Relaxed surfaces of SrSiO3 (P212121)

Miller indices refer to the conventional cell with roughly a = 4.5 Å, b = 5.4 Å, c = 11.8 Å. A slab's termination, or an adsorbate's site, needn't be the most stable one. Unless it was free, the lattice is the bulk crystal's, which may come from another functional.

A (001) slab (12 O, 4 Si and 4 Sr atoms), relaxed in r2SCAN+rVV10:
20
Lattice="4.3924 0 0 0 5.3398 0 0 0 25.563" pbc="T T F"
O 3.33 4.816 7.785
Sr 1.227 0.919 8.219
O 3.354 2.145 8.686
Si 3.643 3.71 8.87
O 0.888 3.776 9.23
O 3.087 4.13 10.41
Si 1.464 4.296 10.708
O 1.186 0.539 10.791
Sr 3.447 1.701 11.427
O 1.099 3.336 11.929
O 3.294 0.666 13.634
Sr 0.945 4.371 14.136
O 3.207 3.209 14.772
Si 2.928 1.626 14.855
O 1.305 1.46 15.153
O 3.504 1.107 16.333
Si 0.749 1.041 16.693
O 1.039 4.815 16.877
Sr 3.165 3.589 17.344
O 1.062 2.146 17.778

A (001) slab (24 O, 8 Si and 8 Sr atoms), relaxed in r2SCAN+rVV10 with the first 22 atoms held:
40
Lattice="4.3924 0 0 0 5.3398 0 0 0 37.4789" pbc="T T F"
O 1.11 3.323 11.905
O 3.282 0.653 13.658
Sr 0.968 4.38 14.107
O 3.226 3.221 14.699
Si 2.939 1.654 14.851
O 1.314 1.515 15.18
O 3.51 1.155 16.341
Si 0.743 1.016 16.67
O 1.03 4.789 16.822
Sr 3.164 3.63 17.414
O 1.086 2.017 17.863
O 3.306 4.687 19.616
Sr 1.228 0.96 20.065
O 3.363 2.119 20.657
Si 3.65 3.686 20.809
O 0.882 3.825 21.138
O 3.078 4.185 22.299
Si 1.454 4.324 22.628
O 1.167 0.551 22.78
Sr 3.425 1.71 23.372
O 1.11 3.323 23.821
O 3.282 0.653 25.574
O 3.334 4.821 7.776
Sr 1.235 0.928 8.219
O 3.363 2.152 8.689
Si 3.651 3.718 8.863
O 0.897 3.791 9.215
O 3.096 4.142 10.402
Si 1.472 4.299 10.697
O 1.187 0.539 10.802
Sr 3.444 1.711 11.44
Sr 0.948 4.381 26.039
O 3.206 3.209 26.677
Si 2.921 1.63 26.782
O 1.296 1.472 27.076
O 3.495 1.122 28.264
Si 0.742 1.048 28.616
O 1.03 4.822 28.79
Sr 3.157 3.598 29.26
O 1.059 2.151 29.703
